Relaxed structures from a DFT study of an adlayer of (CH3)3CN on Si-terminated hexagonal MoSi2(10-11)

They can include metastable forms and reference structures, such as a clean host or a free molecule. Learned potentials proposed many of the starting structures, and made any amorphous part.

A slab (C12H27Mo18N3Si42), relaxed in rev-vdW-DF2 with the first 27 atoms held:
102
Lattice="10.3614 0 0 -1.1248 10.3002 0 0 0 25" pbc="T T F"
Si 4.466 0.665 6
Si 9.451 2.389 6.018
Si 7.545 4.098 6
Si 2.169 5.822 6.018
Si 0.262 7.532 6
Si 5.248 9.255 6.018
Si 1.502 1.751 6.596
Si 4.58 5.184 6.596
Si 7.659 8.617 6.596
Si 7.383 1.099 7.139
Mo 5.476 2.832 7.148
Si 0.1 4.532 7.139
Mo 8.555 6.265 7.148
Si 3.179 7.965 7.139
Mo 1.273 9.699 7.148
Mo 9.818 0.487 7.717
Mo 2.536 3.92 7.717
Mo 5.614 7.354 7.717
Si 3.408 1.566 8.296
Mo 8.417 3.292 8.287
Si 6.487 4.999 8.296
Mo 1.134 6.726 8.287
Si -0.796 8.433 8.296
Mo 4.213 10.159 8.287
Si 0.491 2.657 8.839
Si 3.57 6.09 8.839
Si 6.649 9.524 8.839
Si 1.394 0.374 9.369
Si 6.366 2.092 9.42
Si 4.47 3.797 9.366
Si 9.418 5.529 9.417
Si 7.542 7.254 9.371
Si 2.165 8.974 9.415
Si 1.476 4.897 10.045
Si 8.746 1.475 10.122
Si 4.567 8.365 10.069
Si 4.307 0.827 10.549
Mo 2.343 2.542 10.529
Mo 5.424 6.001 10.48
Mo 8.53 9.43 10.487
Si 7.36 4.271 10.573
Si 0.061 7.695 10.565
Mo 2.503 7.062 11.134
Mo 6.694 0.194 11.217
Mo 9.786 3.615 11.196
Mo 5.28 3.042 11.577
Mo 8.293 6.433 11.618
Mo 1.09 9.917 11.607
Si 0.351 1.289 11.721
Si 3.413 4.715 11.795
Si 6.337 8.017 11.881
Si 3.441 9.257 12.215
Si 7.683 2.394 12.289
Si 0.365 5.904 12.281
Si 3.316 1.718 12.834
Si 1.461 3.537 12.803
Si 6.215 5.125 12.799
Si 7.673 9.822 12.778
Si 4.466 6.832 12.879
Si -0.622 8.696 13.002
N 7.795 0.871 13.343
N -0.724 6.911 13.43
N 2.228 2.555 14.027
H 5.631 2.047 14.512
H 9.75 4.393 14.529
H 8.072 4.943 14.652
H 4.658 9.782 14.689
C 7.435 0.889 14.82
C 9.496 6.545 14.899
H 7.033 3.027 14.975
H 4.473 3.704 14.976
H 7.463 7.285 15.037
H 6.227 9.007 14.997
C 6.527 2.065 15.145
C 9.083 5.085 15.061
H 1.29 6.212 15.081
H 9.232 2.004 15.234
C 5.614 9.891 15.225
H 9.453 0.246 15.392
H 3.975 1.016 15.369
H 3.155 4.807 15.383
H 0.779 7.874 15.446
C 2.577 2.711 15.462
C 8.753 1.076 15.576
C 3.61 3.837 15.639
C 0.498 6.813 15.555
C 8.417 7.391 15.576
H 8.691 8.454 15.616
H 2.327 0.592 15.871
C 3.112 1.359 15.958
H 0.906 4.007 15.963
H 9.075 4.819 16.129
H 6.228 2.016 16.203
H 0.592 2.27 16.234
C 1.347 3.061 16.297
H 5.41 9.897 16.307
H 0.469 6.571 16.628
H 8.273 7.037 16.609
H 8.57 1.149 16.66
H 3.963 3.886 16.681
H 3.427 1.43 17.011
H 1.638 3.181 17.353

A slab (C12H27Mo18N3Si42), relaxed in rev-vdW-DF2 with the first 27 atoms held:
102
Lattice="10.3614 0 0 -1.1248 10.3002 0 0 0 25" pbc="T T F"
Si 4.466 0.665 6
Si 9.451 2.389 6.018
Si 7.545 4.098 6
Si 2.169 5.822 6.018
Si 0.262 7.532 6
Si 5.248 9.255 6.018
Si 1.502 1.751 6.596
Si 4.58 5.184 6.596
Si 7.659 8.617 6.596
Si 7.383 1.099 7.139
Mo 5.476 2.832 7.148
Si 0.1 4.532 7.139
Mo 8.555 6.265 7.148
Si 3.179 7.965 7.139
Mo 1.273 9.699 7.148
Mo 9.818 0.487 7.717
Mo 2.536 3.92 7.717
Mo 5.614 7.354 7.717
Si 3.408 1.566 8.296
Mo 8.417 3.292 8.287
Si 6.487 4.999 8.296
Mo 1.134 6.726 8.287
Si -0.796 8.433 8.296
Mo 4.213 10.159 8.287
Si 0.491 2.657 8.839
Si 3.57 6.09 8.839
Si 6.649 9.524 8.839
Si 1.386 0.38 9.373
Si 6.36 2.093 9.425
Si 4.467 3.808 9.374
Si 9.437 5.531 9.417
Si 7.541 7.237 9.351
Si 2.158 8.977 9.413
Si 8.77 1.47 10.084
Si 1.478 4.898 10.056
Si 4.553 8.357 10.079
Mo 2.333 2.545 10.535
Si 7.356 4.259 10.535
Mo 5.427 5.99 10.522
Si 0.078 7.69 10.544
Mo 8.513 9.399 10.47
Si 4.304 0.834 10.562
Mo 6.735 0.179 11.203
Mo 9.765 3.648 11.191
Mo 2.498 7.074 11.158
Mo 5.255 3.052 11.61
Mo 8.299 6.433 11.598
Mo 1.092 9.926 11.59
Si 0.269 1.244 11.792
Si 3.346 4.671 11.822
Si 6.49 8.133 11.771
Si 7.645 2.483 12.246
Si 0.355 5.965 12.313
Si 3.458 9.294 12.262
Si 1.376 3.536 12.827
Si 6.345 5.134 12.829
Si 4.474 6.953 12.762
Si -0.76 8.758 12.84
Si 7.691 10.236 12.81
Si 3.26 1.726 12.861
N 9.592 7.004 13.396
N 2.105 2.507 14.036
N 5.275 6.026 13.999
H 9.689 4.636 14.743
H 0.297 0.588 14.769
H 8.006 5.174 14.772
H 2.844 5.416 14.84
C 9.448 6.797 14.89
H 4.589 3.567 14.977
H 7.509 7.804 14.961
H 9.958 2.188 15.097
H 1.164 6.293 15.121
H 2.723 0.117 15.218
C 9.002 5.37 15.192
H 0.843 8.037 15.245
H 3.267 7.085 15.325
C 0.35 1.458 15.436
C 1.755 2.064 15.414
C 4.906 5.689 15.394
H 8.889 8.832 15.42
H 6.243 3.966 15.49
C 3.432 6.018 15.547
C 0.461 7.037 15.506
C 8.475 7.815 15.481
C 5.179 4.203 15.653
H 3.799 1.402 15.832
C 2.771 1.006 15.866
H 1.126 4.054 16.048
H 5.606 7.594 16.203
H 8.975 5.202 16.28
C 1.78 3.241 16.394
C 5.675 6.519 16.429
H 0.086 1.136 16.457
H 2.793 3.633 16.517
H 6.728 6.23 16.469
H 8.317 7.591 16.546
H 3.072 5.826 16.568
H 0.421 6.949 16.603
H 4.94 3.949 16.698
H 2.555 0.696 16.9
H 1.416 2.909 17.379
H 5.239 6.346 17.425

A slab (C16H36Mo18N4Si42), relaxed in rev-vdW-DF2 with the first 27 atoms held:
116
Lattice="10.3614 0 0 -1.1248 10.3002 0 0 0 25" pbc="T T F"
Si 4.466 0.665 6
Si 9.451 2.389 6.018
Si 7.545 4.098 6
Si 2.169 5.822 6.018
Si 0.262 7.532 6
Si 5.248 9.255 6.018
Si 1.502 1.751 6.596
Si 4.58 5.184 6.596
Si 7.659 8.617 6.596
Si 7.383 1.099 7.139
Mo 5.476 2.832 7.148
Si 0.1 4.532 7.139
Mo 8.555 6.265 7.148
Si 3.179 7.965 7.139
Mo 1.273 9.699 7.148
Mo 9.818 0.487 7.717
Mo 2.536 3.92 7.717
Mo 5.614 7.354 7.717
Si 3.408 1.566 8.296
Mo 8.417 3.292 8.287
Si 6.487 4.999 8.296
Mo 1.134 6.726 8.287
Si -0.796 8.433 8.296
Mo 4.213 10.159 8.287
Si 0.491 2.657 8.839
Si 3.57 6.09 8.839
Si 6.649 9.524 8.839
Si 1.392 0.382 9.373
Si 6.354 2.091 9.415
Si 4.467 3.804 9.357
Si 9.443 5.541 9.399
Si 7.538 7.243 9.363
Si 2.161 8.964 9.427
Si 8.766 1.451 10.046
Si 1.491 4.932 10.055
Si 4.546 8.34 10.124
Si 4.272 0.841 10.542
Mo 2.355 2.571 10.525
Si 7.356 4.245 10.54
Mo 5.426 5.971 10.482
Si 0.114 7.716 10.544
Mo 8.49 9.397 10.553
Mo 9.781 3.628 11.139
Mo 6.692 0.197 11.185
Mo 2.499 7.07 11.249
Mo 5.229 2.993 11.611
Mo 8.38 6.463 11.555
Mo 1.053 9.944 11.594
Si 0.257 1.235 11.813
Si 3.432 4.705 11.764
Si 6.472 8.124 11.773
Si 0.343 5.849 12.196
Si 7.661 2.461 12.271
Si 3.438 9.35 12.3
Si 1.394 3.581 12.718
Si 8.68 0.008 12.863
Si 3.211 1.757 12.874
Si 6.638 5.214 12.879
Si 4.851 6.756 12.862
Si -0.865 8.555 12.851
N 3.493 7.824 13.345
N 6.593 3.48 13.421
N 2.189 2.784 14.036
N 8.344 9.287 14.056
H 1.11 6.8 14.394
H 1.47 9.359 14.536
H 6.637 1.053 14.601
H 10.161 1.764 14.628
H 4.983 1.66 14.701
H 2.487 5.712 14.697
H 6.652 7.37 14.758
C 2.991 7.808 14.782
H 1.029 0.533 14.866
C 6.476 3.197 14.9
H 4.535 4.18 15.039
C 2.024 6.665 14.993
H 8.253 6.678 15.032
H 3.078 9.95 15.019
C 5.992 1.773 15.119
H 8.578 2.681 15.079
C 2.349 9.136 15.153
C 0.609 1.447 15.299
H 0.357 4.288 15.266
H 8.239 4.408 15.325
C 1.663 2.527 15.4
C 7.521 7.401 15.423
C 7.864 3.39 15.516
H 5.927 5.192 15.538
C 8.135 8.804 15.451
C 5.508 4.178 15.555
H 4.654 6.639 15.577
H -0.212 8.018 15.638
H 4.919 8.402 15.581
C 4.175 7.614 15.729
H 6.218 9.783 15.692
H 3.251 1.159 16.009
C 1.022 3.79 15.989
H 1.739 6.611 16.054
H 8.708 0.473 16.229
H 5.971 1.535 16.194
C -0.905 8.638 16.222
H 2.054 9.107 16.214
C 7.192 9.75 16.193
H 0.188 1.234 16.291
H 1.789 4.5 16.314
C 2.756 2.067 16.367
H 7.219 7.092 16.437
H 3.511 2.846 16.515
H -0.409 9.579 16.468
H 7.834 3.227 16.606
H 5.36 3.899 16.611
H 3.825 7.662 16.773
H 0.419 3.516 16.869
H 9.249 8.103 17.162
H 7.033 9.398 17.225
H 2.302 1.841 17.345

A slab (C16H36Mo18N4Si42), relaxed in rev-vdW-DF2 with the first 27 atoms held:
116
Lattice="10.3614 0 0 -1.1248 10.3002 0 0 0 25" pbc="T T F"
Si 4.466 0.665 6
Si 9.451 2.389 6.018
Si 7.545 4.098 6
Si 2.169 5.822 6.018
Si 0.262 7.532 6
Si 5.248 9.255 6.018
Si 1.502 1.751 6.596
Si 4.58 5.184 6.596
Si 7.659 8.617 6.596
Si 7.383 1.099 7.139
Mo 5.476 2.832 7.148
Si 0.1 4.532 7.139
Mo 8.555 6.265 7.148
Si 3.179 7.965 7.139
Mo 1.273 9.699 7.148
Mo 9.818 0.487 7.717
Mo 2.536 3.92 7.717
Mo 5.614 7.354 7.717
Si 3.408 1.566 8.296
Mo 8.417 3.292 8.287
Si 6.487 4.999 8.296
Mo 1.134 6.726 8.287
Si -0.796 8.433 8.296
Mo 4.213 10.159 8.287
Si 0.491 2.657 8.839
Si 3.57 6.09 8.839
Si 6.649 9.524 8.839
Si 1.392 0.382 9.373
Si 6.354 2.091 9.415
Si 4.467 3.804 9.357
Si 9.443 5.541 9.399
Si 7.538 7.243 9.363
Si 2.161 8.965 9.427
Si 8.766 1.451 10.046
Si 1.491 4.932 10.055
Si 4.546 8.34 10.125
Si 4.273 0.842 10.542
Mo 2.355 2.571 10.525
Si 7.356 4.245 10.54
Mo 5.426 5.971 10.482
Si 0.114 7.717 10.544
Mo 8.49 9.397 10.554
Mo 9.781 3.628 11.139
Mo 6.692 0.197 11.185
Mo 2.498 7.07 11.249
Mo 5.228 2.994 11.611
Mo 8.379 6.463 11.555
Mo 1.053 9.945 11.594
Si 0.257 1.235 11.814
Si 3.432 4.705 11.766
Si 6.472 8.124 11.774
Si 0.343 5.849 12.195
Si 7.66 2.462 12.272
Si 3.438 9.351 12.3
Si 1.393 3.58 12.718
Si 8.68 0.008 12.863
Si 3.211 1.757 12.874
Si 6.636 5.215 12.879
Si 4.847 6.755 12.862
Si -0.865 8.556 12.852
N 3.494 7.826 13.347
N 6.593 3.481 13.422
N 2.188 2.784 14.037
N 8.346 9.288 14.058
H 1.104 6.815 14.389
H 1.478 9.371 14.544
H 6.628 1.052 14.599
H 10.164 1.757 14.627
H 4.977 1.667 14.705
H 2.473 5.717 14.698
H 6.656 7.366 14.758
C 2.991 7.811 14.784
H 1.035 0.531 14.875
C 6.477 3.196 14.901
H 4.54 4.187 15.047
C 2.015 6.673 14.991
H 8.259 6.679 15.032
H 3.09 9.953 15.024
C 5.988 1.775 15.12
H 8.578 2.672 15.077
C 2.357 9.142 15.158
C 0.611 1.446 15.302
H 0.349 4.285 15.258
H 8.245 4.4 15.323
C 1.661 2.53 15.4
C 7.525 7.4 15.423
C 7.867 3.384 15.515
H 5.938 5.193 15.545
C 8.134 8.805 15.453
C 5.515 4.18 15.56
H 4.649 6.63 15.569
H -0.208 8.033 15.641
H 4.92 8.393 15.59
C 4.173 7.604 15.731
H 6.215 9.781 15.685
H 3.251 1.167 16.018
C 1.016 3.793 15.984
H 1.725 6.622 16.052
H 8.701 0.472 16.232
H 5.969 1.536 16.195
C -0.907 8.643 16.227
H 2.063 9.113 16.219
C 7.187 9.748 16.191
H 0.188 1.236 16.294
H 1.779 4.508 16.306
C 2.755 2.077 16.37
H 7.224 7.09 16.437
H 3.508 2.859 16.515
H -0.419 9.586 16.482
H 7.838 3.222 16.604
H 5.367 3.899 16.615
H 3.823 7.643 16.775
H 0.412 3.521 16.864
H 9.248 8.1 17.163
H 7.022 9.394 17.221
H 2.3 1.855 17.349

A slab (C16H36Mo18N4Si42), relaxed in rev-vdW-DF2 with the first 27 atoms held:
116
Lattice="10.3614 0 0 -1.1248 10.3002 0 0 0 25" pbc="T T F"
Si 4.466 0.665 6
Si 9.451 2.389 6.018
Si 7.545 4.098 6
Si 2.169 5.822 6.018
Si 0.262 7.532 6
Si 5.248 9.255 6.018
Si 1.502 1.751 6.596
Si 4.58 5.184 6.596
Si 7.659 8.617 6.596
Si 7.383 1.099 7.139
Mo 5.476 2.832 7.148
Si 0.1 4.532 7.139
Mo 8.555 6.265 7.148
Si 3.179 7.965 7.139
Mo 1.273 9.699 7.148
Mo 9.818 0.487 7.717
Mo 2.536 3.92 7.717
Mo 5.614 7.354 7.717
Si 3.408 1.566 8.296
Mo 8.417 3.292 8.287
Si 6.487 4.999 8.296
Mo 1.134 6.726 8.287
Si -0.796 8.433 8.296
Mo 4.213 10.159 8.287
Si 0.491 2.657 8.839
Si 3.57 6.09 8.839
Si 6.649 9.524 8.839
Si 1.389 0.375 9.356
Si 6.362 2.102 9.418
Si 4.468 3.807 9.379
Si 9.424 5.519 9.415
Si 7.545 7.243 9.358
Si 2.158 8.974 9.4
Si 1.481 4.88 10.044
Si 4.554 8.359 10.044
Si 8.736 1.477 10.121
Si 4.309 0.838 10.537
Mo 2.344 2.528 10.537
Mo 5.431 5.997 10.534
Si 0.066 7.685 10.541
Mo 8.511 9.424 10.49
Si 7.361 4.265 10.561
Mo 2.491 7.05 11.132
Mo 6.69 0.208 11.214
Mo 9.785 3.603 11.206
Mo 5.275 3.06 11.6
Mo 8.305 6.426 11.61
Mo 1.093 9.903 11.57
Si 0.333 1.249 11.697
Si 3.346 4.657 11.808
Si 6.425 8.074 11.778
Si 3.423 9.267 12.193
Si 7.672 2.421 12.299
Si 0.371 5.901 12.263
Si 3.351 1.69 12.845
Si 1.405 3.413 12.846
Si 4.429 6.989 12.753
Si 7.648 9.849 12.833
Si 6.28 5.166 12.879
Si -0.65 8.673 12.9
N 7.763 0.917 13.381
N -0.695 6.922 13.414
N 5.256 6.179 14.047
N 2.205 2.423 14.053
H 4.189 10.29 14.359
H 5.743 2.504 14.544
H 9.716 4.474 14.562
H 0.456 0.535 14.692
H 2.895 5.126 14.669
H 8.069 5.094 14.694
H 5.507 9.139 14.697
C 7.221 0.915 14.806
H 4.142 3.916 14.919
C 9.575 6.616 14.892
H 7.363 3.058 15.037
H 1.319 6.093 15.015
H 0.913 10.101 14.978
C 5.078 10.109 14.985
C 9.085 5.193 15.099
H 7.643 7.605 15.097
C 6.613 2.261 15.166
C 3.712 4.831 15.341
H 3.428 7.671 15.292
H 0.987 7.814 15.307
C 1.317 0.534 15.37
C 1.96 1.921 15.432
C 4.755 5.925 15.419
C 0.615 6.792 15.483
H 3.968 1.118 15.625
C 8.628 7.588 15.59
H 9.05 8.601 15.585
H 7.719 9.998 15.602
H 9.129 1.456 15.688
H 0.05 2.912 15.666
C 8.373 0.671 15.78
H 6.367 4.579 16.01
C 4.113 7.187 16.008
H 4.758 10.06 16.037
C 3.267 1.719 16.22
H 6.309 2.242 16.225
C 1.021 2.871 16.174
H 1.419 3.891 16.217
H 9.077 4.941 16.171
H 3.299 4.627 16.339
H 4.879 7.911 16.306
H 0.991 0.215 16.374
C 5.867 5.482 16.372
H 3.762 2.649 16.507
H 6.613 6.271 16.507
H 0.608 6.605 16.569
H 8.504 7.285 16.642
H 7.988 0.682 16.813
H 3.53 6.92 16.903
H 3.044 1.153 17.138
H 0.853 2.515 17.203
H 5.428 5.253 17.356

A slab (C16H36Mo18N4Si42), relaxed in rev-vdW-DF2 with the first 27 atoms held:
116
Lattice="10.3614 0 0 -1.1248 10.3002 0 0 0 25" pbc="T T F"
Si 4.466 0.665 6
Si 9.451 2.389 6.018
Si 7.545 4.098 6
Si 2.169 5.822 6.018
Si 0.262 7.532 6
Si 5.248 9.255 6.018
Si 1.502 1.751 6.596
Si 4.58 5.184 6.596
Si 7.659 8.617 6.596
Si 7.383 1.099 7.139
Mo 5.476 2.832 7.148
Si 0.1 4.532 7.139
Mo 8.555 6.265 7.148
Si 3.179 7.965 7.139
Mo 1.273 9.699 7.148
Mo 9.818 0.487 7.717
Mo 2.536 3.92 7.717
Mo 5.614 7.354 7.717
Si 3.408 1.566 8.296
Mo 8.417 3.292 8.287
Si 6.487 4.999 8.296
Mo 1.134 6.726 8.287
Si -0.796 8.433 8.296
Mo 4.213 10.159 8.287
Si 0.491 2.657 8.839
Si 3.57 6.09 8.839
Si 6.649 9.524 8.839
Si 1.394 0.383 9.365
Si 6.354 2.091 9.416
Si 4.468 3.804 9.37
Si 9.443 5.544 9.398
Si 7.538 7.242 9.359
Si 2.16 8.96 9.428
Si 8.765 1.454 10.042
Si 1.496 4.936 10.062
Si 4.545 8.341 10.134
Mo 2.359 2.567 10.524
Si 7.35 4.247 10.544
Mo 5.425 5.972 10.5
Si 0.12 7.707 10.542
Mo 8.487 9.401 10.531
Si 4.273 0.836 10.55
Mo 9.78 3.632 11.118
Mo 6.694 0.205 11.188
Mo 2.499 7.064 11.253
Mo 5.236 2.981 11.626
Mo 8.384 6.471 11.55
Mo 1.044 9.935 11.581
Si 0.256 1.24 11.811
Si 3.443 4.704 11.779
Si 6.483 8.139 11.767
Si 0.342 5.848 12.217
Si 7.674 2.47 12.268
Si 3.419 9.329 12.307
Si 1.397 3.596 12.691
Si 8.689 0.029 12.839
Si -0.878 8.591 12.796
Si 3.165 1.702 12.888
Si 6.648 5.228 12.9
Si 4.914 6.809 12.906
N 6.632 3.491 13.436
N 3.52 7.825 13.387
N 2.055 2.677 13.993
N 8.379 9.321 14.038
H 1.281 6.685 14.527
H 1.013 8.446 14.464
H 6.262 1.1 14.59
H 9.925 3.134 14.719
H 7.975 6.715 14.703
H 10.19 1.378 14.806
C 3.062 7.874 14.847
H 4.384 2.732 14.892
C 6.483 3.224 14.918
H 6.096 8.39 14.894
H 2.831 10.029 14.878
H 4.728 4.46 15.002
C 1.569 7.648 14.976
H 7.914 1.593 15.071
C 6.842 1.782 15.229
H 3.463 5.801 15.244
H -0.752 7.138 15.217
C 0.037 2.333 15.307
C 5.052 3.471 15.343
H 8.383 4.278 15.26
C 1.543 2.579 15.38
C 8.547 7.286 15.444
C 8.144 8.76 15.402
C 3.385 9.252 15.423
H 4.448 9.479 15.354
H 2.096 0.5 15.552
H 1.293 4.731 15.599
C 3.756 6.777 15.647
H 4.851 6.857 15.628
C 7.384 4.184 15.705
H 6.928 5.183 15.739
C 6.662 8.844 15.719
H 6.352 9.887 15.836
H 1.292 7.638 16.042
C 2.227 1.431 16.117
C 1.756 3.893 16.143
H 3.302 1.615 16.244
H 6.608 1.569 16.285
H 9.948 2.329 16.312
H 2.818 4.112 16.289
H -0.356 9.455 16.302
H 4.972 3.424 16.442
H 8.355 6.885 16.451
H 3.083 9.297 16.483
C 8.928 9.486 16.5
H 9.741 0.231 16.603
H 7.495 3.832 16.743
H 3.426 6.819 16.698
H 6.425 8.312 16.654
H 1.783 1.299 17.115
H 1.278 3.829 17.134
H 8.745 8.982 17.463

A slab (C20H45Mo18N5Si42), relaxed in rev-vdW-DF2 with the first 27 atoms held:
130
Lattice="10.3614 0 0 -1.1248 10.3002 0 0 0 25" pbc="T T F"
Si 4.466 0.665 6
Si 9.451 2.389 6.018
Si 7.545 4.098 6
Si 2.169 5.822 6.018
Si 0.262 7.532 6
Si 5.248 9.255 6.018
Si 1.502 1.751 6.596
Si 4.58 5.184 6.596
Si 7.659 8.617 6.596
Si 7.383 1.099 7.139
Mo 5.476 2.832 7.148
Si 0.1 4.532 7.139
Mo 8.555 6.265 7.148
Si 3.179 7.965 7.139
Mo 1.273 9.699 7.148
Mo 9.818 0.487 7.717
Mo 2.536 3.92 7.717
Mo 5.614 7.354 7.717
Si 3.408 1.566 8.296
Mo 8.417 3.292 8.287
Si 6.487 4.999 8.296
Mo 1.134 6.726 8.287
Si -0.796 8.433 8.296
Mo 4.213 10.159 8.287
Si 0.491 2.657 8.839
Si 3.57 6.09 8.839
Si 6.649 9.524 8.839
Si 1.391 0.372 9.376
Si 6.349 2.082 9.4
Si 4.476 3.814 9.351
Si 9.444 5.543 9.403
Si 7.545 7.239 9.378
Si 2.17 8.984 9.417
Si 1.496 4.889 10.006
Si 8.758 1.458 10.1
Si 4.549 8.35 10.142
Mo 2.322 2.534 10.527
Si 7.367 4.266 10.459
Si 0.103 7.713 10.51
Si 4.281 0.81 10.587
Mo 5.43 5.998 10.614
Mo 8.484 9.398 10.615
Mo 9.765 3.619 11.136
Mo 2.471 7.057 11.106
Mo 6.668 0.25 11.187
Mo 5.237 3.031 11.525
Mo 8.37 6.439 11.575
Mo 1.091 9.894 11.589
Si 3.385 4.721 11.733
Si 6.519 8.242 11.713
Si 0.351 1.296 11.812
Si 0.376 5.81 12.089
Si 7.631 2.472 12.192
Si 3.45 9.196 12.321
Si 1.448 3.569 12.744
Si 6.485 4.854 12.73
Si 3.225 1.757 12.84
Si -0.751 8.459 12.852
Si 9.094 0.028 12.975
Si 5.3 6.989 13.169
N 7.637 0.988 13.261
N 3.868 7.933 13.613
H 1.286 7.235 13.946
N 2.166 2.646 14.053
H 5.03 1.123 14.245
N 6.098 5.805 14.206
H 2.401 5.927 14.242
N 8.581 9.265 14.204
H 5.747 2.724 14.322
H 8.468 4.517 14.317
H 3.598 4.773 14.374
H 8.822 6.221 14.422
H 1.502 0.275 14.493
H 1.906 9.618 14.581
C 7.137 1.093 14.681
C 1.992 6.83 14.683
H 5.135 9.459 14.664
C 5.777 1.728 14.775
C 3.103 7.834 14.911
H 8.039 3.004 14.982
C 8.402 5.378 14.992
H 0.726 4.61 15.087
H 0.391 8.149 15.122
H 9.151 1.679 15.269
H 4.506 3.64 15.322
C 3.578 4.203 15.307
C 2.585 9.201 15.327
H 6.78 9.446 15.254
C 5.859 10.009 15.27
C 0.933 0.36 15.423
H 0.436 1.332 15.381
C 8.118 2.004 15.409
C 2.41 3.24 15.408
C 6.975 5.722 15.435
H 7.408 7.807 15.456
H 3.417 9.891 15.469
H 1.472 6.572 15.612
C 9.21 9.514 15.572
H 5.499 1.789 15.837
H 4.562 6.505 15.849
C 1.114 3.928 15.855
H 9.034 5.179 15.87
C -0.336 8.282 15.911
H 9.436 7.373 15.989
H 0.332 3.184 16.063
H 6.315 3.71 16.075
C 3.945 7.365 16.096
H 3.396 1.42 16.184
H 3.574 4.88 16.165
C 7.089 7.04 16.165
H 1.613 0.352 16.271
H 2.067 9.117 16.289
H 5.496 10.081 16.307
H 7.896 2.079 16.484
C 6.489 4.704 16.482
H 4.571 8.181 16.465
C 2.838 2.285 16.556
H 6.173 7.342 16.666
H 8.931 0.442 16.819
H 1.286 4.51 16.776
C 8.37 9.813 16.849
H 7.851 6.93 16.948
H 3.263 7.08 16.914
H 0.206 8.424 16.858
H 5.571 5.047 16.975
H 1.993 1.938 17.159
H 3.503 2.843 17.234
H 7.701 9.012 17.167
H 7.267 4.617 17.257
H 9.123 9.931 17.645

A slab (C20H45Mo18N5Si42), relaxed in rev-vdW-DF2 with the first 27 atoms held:
130
Lattice="10.3614 0 0 -1.1248 10.3002 0 0 0 25" pbc="T T F"
Si 4.466 0.665 6
Si 9.451 2.389 6.018
Si 7.545 4.098 6
Si 2.169 5.822 6.018
Si 0.262 7.532 6
Si 5.248 9.255 6.018
Si 1.502 1.751 6.596
Si 4.58 5.184 6.596
Si 7.659 8.617 6.596
Si 7.383 1.099 7.139
Mo 5.476 2.832 7.148
Si 0.1 4.532 7.139
Mo 8.555 6.265 7.148
Si 3.179 7.965 7.139
Mo 1.273 9.699 7.148
Mo 9.818 0.487 7.717
Mo 2.536 3.92 7.717
Mo 5.614 7.354 7.717
Si 3.408 1.566 8.296
Mo 8.417 3.292 8.287
Si 6.487 4.999 8.296
Mo 1.134 6.726 8.287
Si -0.796 8.433 8.296
Mo 4.213 10.159 8.287
Si 0.491 2.657 8.839
Si 3.57 6.09 8.839
Si 6.649 9.524 8.839
Si 1.397 0.369 9.338
Si 6.36 2.103 9.396
Si 4.461 3.813 9.358
Si 9.437 5.535 9.429
Si 7.548 7.245 9.39
Si 2.155 8.949 9.407
Si 8.768 1.495 10.024
Si 1.471 4.916 10.111
Si 4.575 8.312 10.063
Mo 2.348 2.548 10.444
Si 4.291 0.783 10.537
Si 0.077 7.709 10.542
Mo 8.507 9.439 10.513
Si 7.377 4.274 10.568
Mo 5.416 5.944 10.638
Mo 6.725 0.209 11.15
Mo 9.788 3.653 11.209
Mo 2.503 7.07 11.193
Mo 5.263 2.958 11.556
Mo 8.334 6.526 11.637
Mo 1.041 9.854 11.578
Si 0.373 1.284 11.703
Si 3.429 4.719 11.736
Si 6.413 8.132 11.83
Si 7.661 2.507 12.256
Si 0.377 5.903 12.257
Si 3.475 9.291 12.313
Si 8.751 0.212 12.685
Si 3.476 1.63 12.781
Si 1.91 3.331 12.791
Si 9.351 8.653 12.827
Si 4.489 6.841 12.931
Si 6.531 5.269 13.14
N 0.524 4.361 13.238
N 6.528 3.433 13.418
N 2.379 10.266 13.493
N 8.442 9.749 14.025
H 5.919 0.845 14.13
N 5.257 5.932 14.308
H 2.195 7.796 14.356
H 0.547 8.351 14.397
H 9.261 2.663 14.501
H 8.723 5.388 14.533
H 7.579 1.294 14.553
H 4.169 2.206 14.633
H 5.985 9.65 14.574
H 1.065 0.373 14.715
C 0.253 4.322 14.71
C 6.531 1.43 14.829
H 0.568 2.211 14.756
C 6.193 2.886 14.78
H 4.298 3.959 14.782
H 6.534 8.021 14.794
H -0.23 6.368 14.948
C 1.51 8.443 14.913
C 1.961 9.897 14.901
C -0.195 2.932 15.058
C 4.722 3.013 15.119
C 9.646 5.401 15.124
H 2.022 5.526 15.061
H 4.316 8.086 15.114
C 1.952 0.495 15.348
H 2.283 1.541 15.34
H 2.269 3.781 15.33
C 6.541 9.01 15.26
C 7.967 9.497 15.415
C 1.557 4.61 15.453
H 8.931 7.566 15.46
H 8.094 3.26 15.733
H 7.026 4.637 15.733
H 4.035 9.786 15.655
C 7.057 3.56 15.834
C 5.147 6.211 15.84
H 6.403 1.061 15.851
H 7.328 6.609 15.872
H 3.164 6.996 15.895
C 4.186 7.377 15.936
H 1.396 8.074 15.941
C 3.052 10.123 15.962
H 8.572 1.257 16.096
H 10.01 2.839 16.14
C 8.845 8.45 16.09
H 4.241 0.88 16.231
H 4.564 2.865 16.192
H 9.418 5.314 16.198
H 6.016 8.997 16.219
H -0.518 8.849 16.276
H 1.696 0.25 16.389
C 9.129 0.38 16.408
H 1.354 4.739 16.529
H 3.499 4.858 16.534
H 10.152 0.683 16.644
C 6.495 6.489 16.561
H 6.73 3.28 16.847
C 4.477 5.219 16.84
H 4.301 7.906 16.891
H 2.763 9.578 16.872
H 5.11 4.384 17.133
H 8.424 8.158 17.06
H 6.417 7.397 17.167
H 8.67 0.022 17.345
H 6.752 5.685 17.261
H 4.328 5.823 17.752
